Relaxed point defects in Ba8HfSc3Ta4O24 (Pm-3m)

Each is one defect in a periodic cell, named by the atoms that it adds and removes. Nearby atoms may have rearranged, and its site needn't be the most stable one. Unless it was free, the lattice is the bulk crystal's, which may come from another functional.

One O vacancy (Ba16Hf2O47Sc6Ta8), relaxed in r2SCAN:
79
Lattice="8.2456 8.2456 0 8.2456 0 8.2456 -16.4912 -16.4912 -16.4912" pbc="T T T"
Ta -12.352 -12.368 -12.368
O -10.345 -12.368 -12.368
O -8.246 -10.242 -12.368
O -6.251 -8.254 -12.368
Sc -4.129 -8.247 -12.368
O -4.154 -6.108 -12.368
Ba -6.167 -10.323 -10.323
Ba -2.079 -6.169 -10.323
O -8.246 -12.368 -10.242
O -4.121 -8.246 -10.244
O -6.251 -12.368 -8.254
O -2.002 -4.123 -8.251
Sc -4.129 -12.368 -8.247
O -4.121 -10.244 -8.246
Hf -8.246 -8.246 -8.246
O -6.153 -8.246 -8.246
Ta -4.127 -8.246 -8.246
O -2.093 -8.246 -8.246
O -4.121 -6.247 -8.245
O -0.007 -6.153 -8.247
Ta -0.001 -4.123 -8.246
O -0.007 -2.093 -8.247
Ba -2.079 -10.323 -6.169
O -4.121 -8.245 -6.247
O -0.007 -8.247 -6.153
Ba -6.167 -6.168 -6.168
Ba -2.086 -6.167 -6.167
Ba 2.077 -6.163 -6.163
O 0.006 -4.123 -6.243
Ba 2.077 -2.083 -6.163
O -4.154 -12.368 -6.108
O -4.123 -4.123 -6.124
O -2.002 -8.251 -4.123
Ta -0.001 -8.246 -4.123
O 0.006 -6.243 -4.123
O -4.123 -6.124 -4.123
O -2.127 -4.123 -4.123
Sc -0.027 -4.123 -4.123
O 4.091 -2.138 -4.123
O 0.006 -2.002 -4.123
O 1.994 0.009 -4.123
Sc 4.117 0.001 -4.123
O -0.007 -8.247 -2.093
Ba 2.077 -6.163 -2.083
O 4.091 -4.123 -2.138
Ba 2.077 -2.083 -2.083
Ba 6.166 -2.077 -2.077
Ba 2.078 2.078 -2.078
Ba 6.159 2.079 -2.079
O 4.123 4.123 -2.122
O 0.006 -4.123 -2.002
O 4.125 0 -1.998
O 1.994 -4.123 0.009
Sc 4.117 -4.123 0.001
O 4.125 -1.998 0
Hf 0 0 0
O 2.093 0 0
Ta 4.119 0 0
O 6.152 0 0
O 4.125 1.998 0
O 8.239 2.093 0.002
O 6.244 4.123 0.005
Ta 8.244 4.123 0
O 8.239 6.153 0.002
O 4.125 0 1.998
O 8.245 4.123 1.996
Ba 2.078 -2.078 2.078
Ba 6.159 -2.079 2.079
O 8.239 0.002 2.093
Ba 6.166 2.077 2.077
O 4.123 -2.122 4.123
O 6.244 0.005 4.123
Ta 8.244 0 4.123
O 8.245 1.996 4.123
Sc 8.254 4.123 4.123
O 10.37 4.123 4.123
Ta 12.362 4.123 4.123
O 8.239 0.002 6.153
Ba 14.405 6.167 6.167
